Relaxed crystal structures

YTe (P-6m2), relaxed in r2SCAN+rVV10:
{"group": "P-6m2", "cell": {"a": 4.088, "c": 4.048}, "sites": [["Y", "1a", 0, 0, 0], ["Te", "1d", "1/3", "2/3", 0.5]]}

Y2SnSbTe2 (P-4m2), relaxed in r2SCAN+rVV10:
{"group": "P-4m2", "cell": {"a": 4.223, "c": 9.361}, "sites": [["Sn", "1a", 0, 0, 0], ["Sb", "1b", 0.5, 0.5, 0], ["Y", "2g", 0, 0.5, 0.2771], ["Te", "2g", 0, 0.5, 0.6236]]}

La2SnSbTe2 (P-4m2), relaxed in r2SCAN+rVV10:
{"group": "P-4m2", "cell": {"a": 4.399, "c": 9.646}, "sites": [["Sn", "1a", 0, 0, 0], ["Sb", "1b", 0.5, 0.5, 0], ["La", "2g", 0, 0.5, 0.2806], ["Te", "2g", 0, 0.5, 0.6297]]}

AlZr2SiTe2 (P-4m2), relaxed in r2SCAN+rVV10:
{"group": "P-4m2", "cell": {"a": 3.836, "c": 8.738}, "sites": [["Al", "1a", 0, 0, 0], ["Si", "1b", 0.5, 0.5, 0], ["Zr", "2g", 0, 0.5, 0.2503], ["Te", "2g", 0, 0.5, 0.6256]]}

GaZr2GeTe2 (P-4m2), relaxed in r2SCAN:
{"group": "P-4m2", "cell": {"a": 3.873, "c": 8.719}, "sites": [["Ga", "1a", 0, 0, 0], ["Ge", "1b", 0.5, 0.5, 0], ["Zr", "2g", 0, 0.5, 0.2502], ["Te", "2g", 0, 0.5, 0.6245]]}

GaHf2GeTe2 (P-4m2), relaxed in r2SCAN:
{"group": "P-4m2", "cell": {"a": 3.848, "c": 8.623}, "sites": [["Ga", "1a", 0, 0, 0], ["Ge", "1b", 0.5, 0.5, 0], ["Hf", "2g", 0, 0.5, 0.2497], ["Te", "2g", 0, 0.5, 0.622]]}

GaZr2GeTe2 (P-4m2), relaxed in r2SCAN+rVV10:
{"group": "P-4m2", "cell": {"a": 3.86, "c": 8.67}, "sites": [["Ga", "1a", 0, 0, 0], ["Ge", "1b", 0.5, 0.5, 0], ["Zr", "2g", 0, 0.5, 0.2508], ["Te", "2g", 0, 0.5, 0.6237]]}
